Relaxed structures from a DFT study of atomic H adsorbed on Al-terminated RuAl(100) precovered with 9.3 Al per nm²

They can include metastable forms and reference structures, such as a clean host or a free molecule. Learned potentials proposed many of the starting structures, and made any amorphous part.

A slab (Al58HRu36), relaxed in rev-vdW-DF2 with the first 48 atoms held:
95
Lattice="10.7907 0 0 -4.1503 9.9606 0 0 0 25" pbc="T T F"
Al 0 0 6
Al 4.15 0.83 6
Al 8.3 1.66 6
Al 1.66 2.49 6
Al 5.81 3.32 6
Al -0.83 4.15 6
Al 3.32 4.98 6
Al 7.471 5.81 6
Al 0.83 6.64 6
Al 4.98 7.471 6
Al -1.66 8.3 6
Al 2.49 9.131 6
Ru 2.075 0.415 7.496
Ru 6.225 1.245 7.496
Ru -0.415 2.075 7.496
Ru 3.735 2.905 7.496
Ru 7.886 3.735 7.496
Ru 1.245 4.565 7.496
Ru 5.395 5.395 7.496
Ru -1.245 6.225 7.496
Ru 2.905 7.056 7.496
Ru 7.055 7.886 7.496
Ru 0.415 8.716 7.496
Ru 4.565 9.546 7.496
Al 0 0 8.993
Al 4.15 0.83 8.993
Al 8.3 1.66 8.993
Al 1.66 2.49 8.993
Al 5.81 3.32 8.993
Al -0.83 4.15 8.993
Al 3.32 4.98 8.993
Al 7.471 5.81 8.993
Al 0.83 6.64 8.993
Al 4.98 7.471 8.993
Al -1.66 8.3 8.993
Al 2.49 9.131 8.993
Ru 2.075 0.415 10.489
Ru 6.225 1.245 10.489
Ru -0.415 2.075 10.489
Ru 3.735 2.905 10.489
Ru 7.886 3.735 10.489
Ru 1.245 4.565 10.489
Ru 5.395 5.395 10.489
Ru -1.245 6.225 10.489
Ru 2.905 7.056 10.489
Ru 7.055 7.886 10.489
Ru 0.415 8.716 10.489
Ru 4.565 9.546 10.489
Al 4.16 0.834 11.961
Al 8.304 1.645 11.974
Al 1.649 2.498 11.972
Al 5.801 3.316 11.964
Al -0.818 4.143 11.972
Al 3.307 4.983 11.974
Al 7.47 5.821 11.961
Al 0.838 6.63 11.974
Al 4.972 7.493 11.979
Al -1.661 8.29 11.964
Al 2.514 9.132 11.979
Al 6.625 9.958 11.974
Ru 2.075 0.418 13.478
Ru 6.241 1.246 13.534
Ru -0.421 2.065 13.521
Ru 3.709 2.893 13.519
Ru 7.889 3.737 13.478
Ru 1.238 4.554 13.548
Ru 5.388 5.413 13.489
Ru -1.246 6.197 13.519
Ru 7.05 7.9 13.534
Ru 0.434 8.716 13.489
Ru 2.912 7.066 13.554
Ru 4.572 9.556 13.609
Al 4.141 0.816 14.777
Al 5.793 3.349 14.754
Al 3.333 4.967 14.806
Al 7.46 5.796 14.777
Al 0.813 6.648 14.806
Al -1.626 8.296 14.754
Al 0.057 0.034 14.868
Al 8.309 1.726 14.868
Al 1.615 2.462 14.873
Al -0.839 4.098 14.873
Al 4.997 7.449 14.874
Al 2.464 9.137 14.874
H 4.572 9.556 15.289
Al 2.173 0.299 16.723
Al 6.127 1.376 16.677
Al 3.697 2.878 16.68
Al 7.741 3.78 16.723
Al 1.3 4.649 16.74
Al 5.385 5.413 16.724
Al -1.255 6.179 16.68
Al 2.85 6.972 16.709
Al 7.214 7.845 16.677
Al 0.435 8.713 16.724

A slab (Al58HRu36), relaxed in rev-vdW-DF2 with the first 48 atoms held:
95
Lattice="10.7907 0 0 -4.1503 9.9606 0 0 0 25" pbc="T T F"
Al 0 0 6
Al 4.15 0.83 6
Al 8.3 1.66 6
Al 1.66 2.49 6
Al 5.81 3.32 6
Al -0.83 4.15 6
Al 3.32 4.98 6
Al 7.471 5.81 6
Al 0.83 6.64 6
Al 4.98 7.471 6
Al -1.66 8.3 6
Al 2.49 9.131 6
Ru 2.075 0.415 7.496
Ru 6.225 1.245 7.496
Ru -0.415 2.075 7.496
Ru 3.735 2.905 7.496
Ru 7.886 3.735 7.496
Ru 1.245 4.565 7.496
Ru 5.395 5.395 7.496
Ru -1.245 6.225 7.496
Ru 2.905 7.056 7.496
Ru 7.055 7.886 7.496
Ru 0.415 8.716 7.496
Ru 4.565 9.546 7.496
Al 0 0 8.993
Al 4.15 0.83 8.993
Al 8.3 1.66 8.993
Al 1.66 2.49 8.993
Al 5.81 3.32 8.993
Al -0.83 4.15 8.993
Al 3.32 4.98 8.993
Al 7.471 5.81 8.993
Al 0.83 6.64 8.993
Al 4.98 7.471 8.993
Al -1.66 8.3 8.993
Al 2.49 9.131 8.993
Ru 2.075 0.415 10.489
Ru 6.225 1.245 10.489
Ru -0.415 2.075 10.489
Ru 3.735 2.905 10.489
Ru 7.886 3.735 10.489
Ru 1.245 4.565 10.489
Ru 5.395 5.395 10.489
Ru -1.245 6.225 10.489
Ru 2.905 7.056 10.489
Ru 7.055 7.886 10.489
Ru 0.415 8.716 10.489
Ru 4.565 9.546 10.489
Al 4.136 0.825 11.978
Al 8.298 1.655 11.953
Al 1.663 2.481 11.972
Al 5.799 3.329 11.968
Al -0.831 4.156 11.966
Al 3.318 4.983 11.969
Al 7.467 5.824 11.982
Al 0.825 6.647 11.974
Al 4.991 7.473 11.979
Al -1.661 8.301 12.002
Al 2.494 9.127 11.971
Al -4.129 9.943 11.976
Ru 6.245 1.246 13.489
Ru -0.424 2.064 13.458
Ru 3.709 2.902 13.519
Ru 7.886 3.714 13.489
Ru 1.234 4.569 13.504
Ru 5.381 5.422 13.527
Ru -1.242 6.199 13.546
Ru 2.911 7.067 13.516
Ru 0.439 8.727 13.54
Ru 4.585 9.551 13.488
Ru 2.052 0.414 13.59
Ru 7.051 7.901 13.588
Al 4.181 0.846 14.793
Al 8.329 1.636 14.845
Al 1.597 2.507 14.842
Al 5.79 3.327 14.769
Al -0.831 4.054 14.846
Al 3.311 4.976 14.805
Al 7.465 5.762 14.793
Al 0.835 6.647 14.809
Al -1.629 8.274 14.84
Al 10.718 0.057 14.912
Al 4.97 7.525 14.891
Al 2.569 9.161 14.854
H 0.27 0.276 16.62
Al 2.097 0.32 16.622
Al 6.154 1.337 16.684
Al 3.669 2.87 16.706
Al 7.76 3.723 16.684
Al 1.289 4.636 16.707
Al 5.348 5.392 16.71
Al -1.187 6.036 16.702
Al 2.853 6.996 16.705
Al 0.53 8.76 16.694
Al 7.302 7.58 16.854

A slab (Al58HRu36), relaxed in rev-vdW-DF2 with the first 48 atoms held:
95
Lattice="10.7907 0 0 -4.1503 9.9606 0 0 0 25" pbc="T T F"
Al 0 0 6
Al 4.15 0.83 6
Al 8.3 1.66 6
Al 1.66 2.49 6
Al 5.81 3.32 6
Al -0.83 4.15 6
Al 3.32 4.98 6
Al 7.471 5.81 6
Al 0.83 6.64 6
Al 4.98 7.471 6
Al -1.66 8.3 6
Al 2.49 9.131 6
Ru 2.075 0.415 7.496
Ru 6.225 1.245 7.496
Ru -0.415 2.075 7.496
Ru 3.735 2.905 7.496
Ru 7.886 3.735 7.496
Ru 1.245 4.565 7.496
Ru 5.395 5.395 7.496
Ru -1.245 6.225 7.496
Ru 2.905 7.056 7.496
Ru 7.055 7.886 7.496
Ru 0.415 8.716 7.496
Ru 4.565 9.546 7.496
Al 0 0 8.993
Al 4.15 0.83 8.993
Al 8.3 1.66 8.993
Al 1.66 2.49 8.993
Al 5.81 3.32 8.993
Al -0.83 4.15 8.993
Al 3.32 4.98 8.993
Al 7.471 5.81 8.993
Al 0.83 6.64 8.993
Al 4.98 7.471 8.993
Al -1.66 8.3 8.993
Al 2.49 9.131 8.993
Ru 2.075 0.415 10.489
Ru 6.225 1.245 10.489
Ru -0.415 2.075 10.489
Ru 3.735 2.905 10.489
Ru 7.886 3.735 10.489
Ru 1.245 4.565 10.489
Ru 5.395 5.395 10.489
Ru -1.245 6.225 10.489
Ru 2.905 7.056 10.489
Ru 7.055 7.886 10.489
Ru 0.415 8.716 10.489
Ru 4.565 9.546 10.489
Al 0 0.008 11.966
Al 4.151 0.824 11.96
Al 8.308 1.663 11.966
Al 1.643 2.498 11.981
Al 5.807 3.327 11.962
Al -0.817 4.138 11.982
Al 3.298 4.989 11.985
Al 7.465 5.809 11.96
Al 0.846 6.623 11.985
Al 4.968 7.48 11.975
Al -1.652 8.3 11.962
Al 2.504 9.123 11.975
Ru 2.064 0.406 13.506
Ru 6.246 1.247 13.501
Ru -0.421 2.066 13.526
Ru 3.714 2.899 13.487
Ru 7.881 3.721 13.506
Ru 5.384 5.428 13.516
Ru -1.242 6.203 13.488
Ru 7.049 7.905 13.501
Ru 0.45 8.717 13.516
Ru 4.578 9.565 13.501
Ru 1.229 4.541 13.639
Ru 2.904 7.055 13.576
Al 5.782 3.335 14.749
Al -1.636 8.281 14.749
Al 4.158 0.834 14.751
Al 3.362 4.954 14.835
Al 7.471 5.819 14.751
Al 0.79 6.668 14.835
Al 10.768 0.013 14.877
Al 8.321 1.644 14.877
Al 1.644 2.43 14.88
Al -0.88 4.112 14.88
Al 4.992 7.542 14.861
Al 2.552 9.17 14.861
Al 3.759 2.826 16.649
Al -1.328 6.218 16.649
Al 2.17 0.319 16.691
Al 6.168 1.369 16.694
Al 7.761 3.786 16.691
Al 1.375 4.756 16.706
Al 5.45 5.473 16.684
Al 2.897 7.043 16.661
Al 7.191 7.882 16.693
Al 0.465 8.794 16.684
H 1.003 4.206 18.162

A slab (Al58HRu36), relaxed in rev-vdW-DF2 with the first 48 atoms held:
95
Lattice="10.7907 0 0 -4.1503 9.9606 0 0 0 25" pbc="T T F"
Al 0 0 6
Al 4.15 0.83 6
Al 8.3 1.66 6
Al 1.66 2.49 6
Al 5.81 3.32 6
Al -0.83 4.15 6
Al 3.32 4.98 6
Al 7.471 5.81 6
Al 0.83 6.64 6
Al 4.98 7.471 6
Al -1.66 8.3 6
Al 2.49 9.131 6
Ru 2.075 0.415 7.496
Ru 6.225 1.245 7.496
Ru -0.415 2.075 7.496
Ru 3.735 2.905 7.496
Ru 7.886 3.735 7.496
Ru 1.245 4.565 7.496
Ru 5.395 5.395 7.496
Ru -1.245 6.225 7.496
Ru 2.905 7.056 7.496
Ru 7.055 7.886 7.496
Ru 0.415 8.716 7.496
Ru 4.565 9.546 7.496
Al 0 0 8.993
Al 4.15 0.83 8.993
Al 8.3 1.66 8.993
Al 1.66 2.49 8.993
Al 5.81 3.32 8.993
Al -0.83 4.15 8.993
Al 3.32 4.98 8.993
Al 7.471 5.81 8.993
Al 0.83 6.64 8.993
Al 4.98 7.471 8.993
Al -1.66 8.3 8.993
Al 2.49 9.131 8.993
Ru 2.075 0.415 10.489
Ru 6.225 1.245 10.489
Ru -0.415 2.075 10.489
Ru 3.735 2.905 10.489
Ru 7.886 3.735 10.489
Ru 1.245 4.565 10.489
Ru 5.395 5.395 10.489
Ru -1.245 6.225 10.489
Ru 2.905 7.056 10.489
Ru 7.055 7.886 10.489
Ru 0.415 8.716 10.489
Ru 4.565 9.546 10.489
Al -0.002 0.02 11.962
Al 4.154 0.824 11.97
Al 8.296 1.668 11.982
Al 1.646 2.486 11.971
Al 5.812 3.319 11.974
Al -0.834 4.136 11.98
Al 3.313 4.988 11.97
Al 7.476 5.797 11.969
Al 0.838 6.641 11.979
Al 4.958 7.478 11.968
Al -1.636 8.296 11.97
Al 2.501 9.129 11.984
Ru 7.046 7.909 13.44
Ru 2.059 0.401 13.52
Ru 6.24 1.243 13.535
Ru -0.424 2.056 13.518
Ru 3.703 2.892 13.498
Ru 1.236 4.555 13.524
Ru 5.394 5.427 13.502
Ru -1.249 6.194 13.531
Ru 0.443 8.718 13.532
Ru 4.591 9.552 13.524
Ru 7.884 3.741 13.56
Ru 2.922 7.07 13.555
Al 4.142 0.83 14.788
Al 5.762 3.34 14.759
Al 3.324 4.965 14.786
Al 7.446 5.879 14.819
Al 0.83 6.64 14.807
Al -1.662 8.274 14.777
Al 8.33 1.642 14.884
Al 1.61 2.471 14.861
Al -0.814 4.083 14.88
Al 5.022 7.522 14.894
Al 2.555 9.151 14.888
Al 6.632 9.956 14.914
Al 2.154 0.346 16.632
Al 5.349 5.397 16.64
Al -1.207 6.151 16.637
Al 6.142 1.38 16.707
Al 3.696 2.891 16.675
Al 7.735 3.806 16.657
Al 1.316 4.646 16.741
Al 2.908 6.977 16.708
Al 0.463 8.726 16.68
Al 7.341 7.911 16.921
H 6.961 7.724 18.472

A slab (Al58HRu36), relaxed in rev-vdW-DF2 with the first 48 atoms held:
95
Lattice="10.7907 0 0 -4.1503 9.9606 0 0 0 25" pbc="T T F"
Al 0 0 6
Al 4.15 0.83 6
Al 8.3 1.66 6
Al 1.66 2.49 6
Al 5.81 3.32 6
Al -0.83 4.15 6
Al 3.32 4.98 6
Al 7.471 5.81 6
Al 0.83 6.64 6
Al 4.98 7.471 6
Al -1.66 8.3 6
Al 2.49 9.131 6
Ru 2.075 0.415 7.496
Ru 6.225 1.245 7.496
Ru -0.415 2.075 7.496
Ru 3.735 2.905 7.496
Ru 7.886 3.735 7.496
Ru 1.245 4.565 7.496
Ru 5.395 5.395 7.496
Ru -1.245 6.225 7.496
Ru 2.905 7.056 7.496
Ru 7.055 7.886 7.496
Ru 0.415 8.716 7.496
Ru 4.565 9.546 7.496
Al 0 0 8.993
Al 4.15 0.83 8.993
Al 8.3 1.66 8.993
Al 1.66 2.49 8.993
Al 5.81 3.32 8.993
Al -0.83 4.15 8.993
Al 3.32 4.98 8.993
Al 7.471 5.81 8.993
Al 0.83 6.64 8.993
Al 4.98 7.471 8.993
Al -1.66 8.3 8.993
Al 2.49 9.131 8.993
Ru 2.075 0.415 10.489
Ru 6.225 1.245 10.489
Ru -0.415 2.075 10.489
Ru 3.735 2.905 10.489
Ru 7.886 3.735 10.489
Ru 1.245 4.565 10.489
Ru 5.395 5.395 10.489
Ru -1.245 6.225 10.489
Ru 2.905 7.056 10.489
Ru 7.055 7.886 10.489
Ru 0.415 8.716 10.489
Ru 4.565 9.546 10.489
Al 4.15 0.83 11.984
Al 8.297 1.662 11.971
Al 1.661 2.466 11.966
Al 5.797 3.329 11.984
Al -0.853 4.142 11.966
Al 3.333 4.972 11.966
Al 7.47 5.81 11.984
Al 0.817 6.649 11.966
Al 5.004 7.48 11.966
Al -1.647 8.292 11.984
Al 2.49 9.156 11.966
Al -4.147 9.958 11.971
Ru 1.229 4.542 13.439
Ru 2.921 7.079 13.438
Ru 2.066 0.408 13.528
Ru 6.235 1.253 13.529
Ru -0.421 2.066 13.508
Ru 7.882 3.724 13.528
Ru 7.059 7.897 13.529
Ru 4.572 9.555 13.509
Ru 3.688 2.915 13.561
Ru 5.368 5.436 13.56
Ru -1.218 6.185 13.561
Ru 0.463 8.706 13.559
Al 4.15 0.83 14.795
Al 5.78 3.341 14.779
Al 3.251 5.027 14.824
Al 7.47 5.81 14.795
Al 0.9 6.595 14.824
Al -1.628 8.28 14.779
Al 10.769 0.015 14.877
Al 8.323 1.646 14.877
Al 1.59 2.482 14.874
Al -0.811 4.082 14.874
Al 4.961 7.538 14.874
Al 2.56 9.138 14.873
Al 2.167 0.289 16.707
Al 6.135 1.37 16.705
Al 3.67 2.92 16.652
Al 7.735 3.771 16.706
Al 5.356 5.45 16.653
Al -1.206 6.171 16.652
Al 7.206 7.85 16.705
Al 0.481 8.7 16.652
Al 1.312 4.667 16.861
Al 2.837 6.954 16.861
H 2.076 5.809 18.037
